Relaxed crystal structures

MgNiGa2 (Cmcm), relaxed in PBE:
{"group": "Cmcm", "cell": {"a": 3.889, "b": 9.215, "c": 7.068}, "sites": [["Mg", "4c", 0, 0.0651, 0.25], ["Ga", "8f", 0, 0.3554, 0.0533], ["Ni", "4c", 0, 0.7807, 0.25]]}

CaNiAl2 (Cmcm), relaxed in PBE:
{"group": "Cmcm", "cell": {"a": 4.073, "b": 10.424, "c": 7.091}, "sites": [["Ca", "4c", 0, 0.0515, 0.25], ["Al", "8f", 0, 0.33, 0.0586], ["Ni", "4c", 0, 0.7795, 0.25]]}

CaNiSi2 (Cmcm), relaxed in PBE:
{"group": "Cmcm", "cell": {"a": 3.808, "b": 10.978, "c": 6.55}, "sites": [["Ca", "4c", 0, 0.055, 0.25], ["Si", "8f", 0, 0.3297, 0.0564], ["Ni", "4c", 0, 0.7827, 0.25]]}

MgNiSi2 (Cmcm), relaxed in PBE:
{"group": "Cmcm", "cell": {"a": 3.7, "b": 8.996, "c": 6.853}, "sites": [["Mg", "4c", 0, 0.0651, 0.25], ["Si", "8f", 0, 0.3553, 0.0476], ["Ni", "4c", 0, 0.7848, 0.25]]}

ScNiSi2 (Cmcm), relaxed in PBE:
{"group": "Cmcm", "cell": {"a": 3.877, "b": 9.624, "c": 6.15}, "sites": [["Sc", "4c", 0, 0.0749, 0.25], ["Si", "8f", 0, 0.3711, 0.0507], ["Ni", "4c", 0, 0.7959, 0.25]]}

NiAl3 (Cmcm), relaxed in PBE:
{"group": "Cmcm", "cell": {"a": 3.601, "b": 8.726, "c": 7.544}, "sites": [["Al", "4c", 0, 0.0599, 0.25], ["Al", "8f", 0, 0.3561, 0.0512], ["Ni", "4c", 0, 0.7712, 0.25]]}

LiNiGe2 (Cmcm), relaxed in PBE:
{"group": "Cmcm", "cell": {"a": 3.921, "b": 9.437, "c": 6.529}, "sites": [["Li", "4c", 0, 0.0727, 0.25], ["Ge", "8f", 0, 0.3621, 0.0453], ["Ni", "4c", 0, 0.7934, 0.25]]}
